Relaxed structures from a DFT study of interstitial O in amorphous InGaZnO4 of low density (5.24 g/cm³)

They can include metastable forms and reference structures, such as a clean host or a free molecule. Learned potentials proposed many of the starting structures, and made any amorphous part.

A periodic cell (Ga24In24O97Zn24, charge -2), relaxed in r2SCAN:
169
Lattice="13.3354 0 0 0 13.3354 0 0 0 13.3354" pbc="T T T"
Ga 11.176 1.286 0.237
O 6.248 8.945 0.186
In 12.888 9.791 0.277
O 4.521 3.386 0.438
O 6.745 0.679 0.547
O 9.381 1.879 0.547
Ga 5.542 4.929 0.538
O 13.252 4.949 0.457
Zn 7.396 7.319 0.547
O 4.504 11.322 0.499
In 1.108 6.614 0.604
O 3.14 7.001 0.634
Ga 8.936 3.675 0.797
O 10.894 9.966 0.775
Zn 5.218 12.984 0.971
O 1.783 2.669 1.135
O 7.106 3.972 1.052
Zn 5.924 2.309 1.217
Ga 2.151 0.839 1.386
O 8.709 12.342 1.378
O 0.082 8.21 1.533
Zn 13.314 3.321 1.584
O 11.697 0.173 1.667
In 5.699 10.111 1.797
In 10.642 11.671 1.877
O 3.857 0.59 1.98
In 3.262 3.848 2.084
O 11.541 2.858 2.247
O 4.886 5.296 2.288
O 13.03 10.829 2.296
O 7.568 6.78 2.356
O 9.235 4.422 2.475
O 4.128 8.935 2.48
O 1.936 5.587 2.576
In 7.787 0.378 2.71
In 3.685 6.925 2.75
O 1.091 0.522 2.854
O 2.465 11.441 2.887
O 5.89 12.025 2.903
Zn 7.315 4.924 2.971
O 6.316 1.819 3.087
Ga 11.349 1.262 3.159
Ga 13.239 9.125 3.152
Ga 0.753 12.074 3.175
Ga 10.84 4.268 3.288
O 7.007 9.486 3.332
O 12.135 5.622 3.375
Ga 2.986 9.819 3.602
O 9.719 0.658 3.68
O 0.574 3.348 3.678
Ga 0.59 5.157 3.772
Ga 7.648 7.833 3.844
In 4.026 12.642 3.776
O 10.567 11.362 3.899
O 3.696 2.959 3.953
O 1.521 8.823 4.002
O 12.056 8.675 4.427
In 1.878 1.94 4.502
Ga 5.49 2.714 4.498
O 12.427 1.136 4.643
O 6.529 4.23 4.63
O 9.213 8.1 4.803
O 4.114 10.615 4.809
In 6.685 10.993 4.753
O 7.712 13.152 4.803
O 10.795 3.549 4.944
Zn 12.033 6.818 4.899
O 3.579 7.183 4.855
Zn 10.418 9.695 4.894
O 0.28 11.815 4.949
Ga 9.542 12.523 4.971
O 6.7 6.868 5.129
O 2.896 0.285 5.183
O 0.632 5.937 5.441
Zn 12.494 2.869 5.558
Zn 1.819 7.595 5.568
O 8.624 10.941 5.601
Ga 12.435 13.02 5.736
In 5.126 7.772 6.127
O 5.561 12.309 6.069
Ga 6.718 0.366 6.25
O 5.695 1.883 6.157
Ga 6.944 5.185 6.176
Zn 1.729 12.458 6.163
O 8.792 5.447 6.286
O 1.078 2.688 6.352
Ga 9.411 7.149 6.371
O 6.338 9.583 6.428
O 10.761 12.724 6.412
O 11.214 6.838 6.638
Zn 10.256 4.259 6.666
In 4.476 10.71 6.912
Zn 0.526 4.671 7.004
O 10.531 9.665 7.01
O 0.223 0.01 7.158
O 0.959 8.251 7.168
O 12.087 3.852 7.314
In 8.308 9.88 7.322
O 3.843 8.766 7.445
O 7.014 3.99 7.65
O 5.711 6.244 7.555
In 12.179 8.431 7.626
O 2.556 11.504 7.572
O 8.528 7.889 7.826
Zn 11.207 11.369 7.754
O 7.505 0.495 7.923
Ga 0.915 1.549 7.861
Zn 1.393 10.042 8.053
In 5.889 2.288 8.382
O 9.752 3.388 8.43
O 12.827 10.361 8.376
O 1.511 5.158 8.555
O 2.471 1.129 8.745
Zn 4.23 5.37 8.775
Ga 11.622 3.083 9.048
O 4.359 3.547 8.972
In 7.083 6.986 8.977
In 1.577 7.195 8.996
O 4.815 11.047 9.001
O 8.026 10.974 9.048
Ga 8.185 4.111 9.091
In 8.937 1.318 9.248
O 0.037 2.358 9.191
In 3.38 12.69 9.191
O 5.12 0.545 9.375
O 12.821 7.466 9.394
O 3.566 6.867 9.645
In 4.226 8.899 9.554
O 10.86 11.796 9.65
In 6.475 12.333 9.603
O 10.908 1.418 9.653
O 2.045 9.208 9.711
Zn 2.998 2.62 9.872
O 7.455 2.619 9.904
Zn 0.681 4.096 9.988
O 8.257 5.677 10.03
O 6.258 8.472 10.071
Zn 12.502 10.717 10.273
Ga 9.229 11.542 10.349
O 12.107 4.337 10.367
Zn 11.742 0.089 10.707
O 8.274 13.153 10.725
O 0.019 12.382 10.844
O 1.93 3.314 11.236
Ga 12.464 7.615 11.167
O 3.085 12.07 11.196
O 6.101 11.302 11.455
O 11.942 9.386 11.602
Zn 9.28 6.17 11.674
Zn 1.938 9.079 11.661
O 3.931 9.216 11.736
In 7.16 9.454 11.681
O 8.933 10.556 11.822
O 11.196 6.619 11.957
O 0.787 7.541 12.03
Ga 1.405 12.238 12.011
Ga 4.384 11.015 12.052
In 11.757 4.556 12.387
O 8.588 7.871 12.388
O 10.636 13.318 12.366
Zn 1.035 2.264 12.485
Zn 10.087 9.155 12.574
O 9.676 4.527 12.708
O 1.242 10.555 12.749
In 8.54 0.07 12.879
O 12.431 2.469 12.934
O 5.937 6.344 12.871
Zn 4.571 7.763 12.942
O 1.497 0.389 13.067

A periodic cell (Ga24In24O97Zn24, charge -2), relaxed in HSE06:
169
Lattice="13.3354 0 0 0 13.3354 0 0 0 13.3354" pbc="T T T"
Ga 11.168 1.31 0.247
O 6.244 8.954 0.207
In 12.876 9.818 0.285
O 13.243 4.968 0.45
O 6.72 0.703 0.485
O 9.378 1.915 0.544
O 4.522 3.406 0.455
O 4.532 11.31 0.492
Ga 5.535 4.944 0.564
In 1.087 6.63 0.603
Zn 7.386 7.326 0.573
O 3.098 7.06 0.672
O 10.887 10.029 0.742
Ga 8.938 3.705 0.796
Zn 5.222 12.989 0.931
O 1.784 2.678 1.14
O 7.11 4.002 1.061
Zn 5.947 2.328 1.195
Ga 2.143 0.851 1.374
O 8.679 12.396 1.359
O 0.054 8.22 1.514
Zn 13.306 3.332 1.569
O 11.667 0.174 1.664
In 5.695 10.111 1.816
O 3.851 0.577 1.939
In 10.589 11.696 1.863
In 3.257 3.858 2.087
O 11.545 2.848 2.261
O 4.846 5.32 2.288
O 13.041 10.823 2.294
O 7.573 6.793 2.383
O 9.254 4.438 2.47
O 4.155 8.936 2.541
O 1.928 5.58 2.582
In 7.781 0.38 2.732
O 1.113 0.509 2.849
In 3.655 6.937 2.767
O 2.461 11.414 2.86
O 5.872 12.021 2.92
Zn 7.35 4.935 2.989
O 6.332 1.823 3.068
Ga 13.247 9.125 3.14
Ga 11.339 1.254 3.164
Ga 0.76 12.067 3.163
Ga 10.846 4.256 3.296
O 12.139 5.601 3.392
O 7 9.5 3.351
Ga 2.993 9.824 3.632
O 9.713 0.639 3.679
O 0.589 3.337 3.688
In 3.988 12.643 3.701
Ga 0.592 5.143 3.779
O 3.711 2.953 3.935
Ga 7.635 7.846 3.869
O 10.517 11.334 3.861
O 1.528 8.814 3.986
O 12.06 8.668 4.403
In 1.904 1.951 4.509
Ga 5.506 2.707 4.49
O 12.418 1.12 4.638
O 6.543 4.221 4.632
O 9.202 8.096 4.822
O 4.076 10.682 4.839
In 6.673 11.001 4.772
O 7.71 13.147 4.802
O 10.782 3.525 4.941
Zn 12.044 6.822 4.902
O 3.577 7.191 4.867
Zn 10.422 9.677 4.884
O 0.307 11.816 4.937
Ga 9.544 12.501 4.965
O 2.921 0.286 5.145
O 6.695 6.855 5.139
O 0.637 5.927 5.439
Zn 12.491 2.847 5.557
Zn 1.807 7.592 5.568
O 8.613 10.943 5.607
Ga 12.463 13.011 5.73
O 5.692 1.865 6.138
In 5.127 7.749 6.139
Zn 1.771 12.455 6.146
Ga 6.959 5.177 6.178
O 5.655 12.251 6.193
Ga 6.734 0.366 6.259
O 8.8 5.457 6.309
O 1.099 2.677 6.351
Ga 9.421 7.155 6.39
O 6.333 9.549 6.409
O 10.791 12.686 6.38
O 11.223 6.857 6.64
Zn 10.244 4.23 6.663
In 4.487 10.69 6.932
Zn 0.534 4.655 7.006
O 10.53 9.652 7.01
O 0.26 0.011 7.134
O 0.956 8.251 7.175
O 12.09 3.832 7.3
In 8.294 9.878 7.306
O 3.868 8.755 7.457
O 7.023 3.981 7.646
O 5.727 6.239 7.57
In 12.18 8.433 7.64
O 2.567 11.498 7.577
O 8.525 7.904 7.831
Zn 11.196 11.354 7.757
O 7.52 0.592 7.914
Ga 0.937 1.541 7.86
Zn 1.39 10.043 8.07
In 5.919 2.276 8.381
O 9.758 3.406 8.444
O 12.82 10.352 8.389
O 1.504 5.164 8.556
O 2.475 1.106 8.766
Zn 4.241 5.353 8.776
Ga 11.628 3.078 9.04
O 4.39 3.527 8.976
In 7.088 7.002 8.973
In 1.575 7.191 8.989
O 4.798 11.025 9.022
O 8.02 11.034 8.986
Ga 8.186 4.122 9.089
O 0.041 2.354 9.168
In 3.389 12.674 9.193
In 8.931 1.336 9.269
O 5.133 0.523 9.361
O 12.828 7.469 9.394
O 10.902 1.411 9.622
O 3.558 6.854 9.631
In 4.22 8.876 9.563
In 6.456 12.309 9.615
O 2.05 9.189 9.712
O 10.842 11.792 9.651
Zn 3.039 2.594 9.883
O 7.466 2.639 9.921
Zn 0.692 4.08 9.982
O 8.246 5.69 10.018
O 6.256 8.465 10.077
Zn 12.483 10.723 10.282
Ga 9.202 11.545 10.325
O 12.119 4.305 10.377
Zn 11.716 0.088 10.706
O 8.262 13.153 10.728
O 13.333 12.384 10.864
O 1.942 3.293 11.222
Ga 12.475 7.616 11.165
O 3.083 12.065 11.198
O 6.098 11.272 11.449
O 11.953 9.375 11.614
Zn 9.278 6.178 11.667
Zn 1.929 9.075 11.664
O 3.925 9.209 11.739
In 7.145 9.425 11.7
O 8.921 10.492 11.743
O 11.201 6.612 11.926
O 0.793 7.522 12.021
Ga 4.382 11.002 12.048
Ga 1.399 12.241 12.006
O 10.607 0.034 12.362
In 11.757 4.569 12.378
O 8.583 7.861 12.419
Zn 1.038 2.268 12.482
Zn 10.088 9.156 12.563
O 9.687 4.544 12.712
O 1.221 10.559 12.739
In 8.527 0.143 12.87
O 5.916 6.356 12.898
O 12.433 2.484 12.954
Zn 4.552 7.768 12.968
O 1.501 0.392 13.058
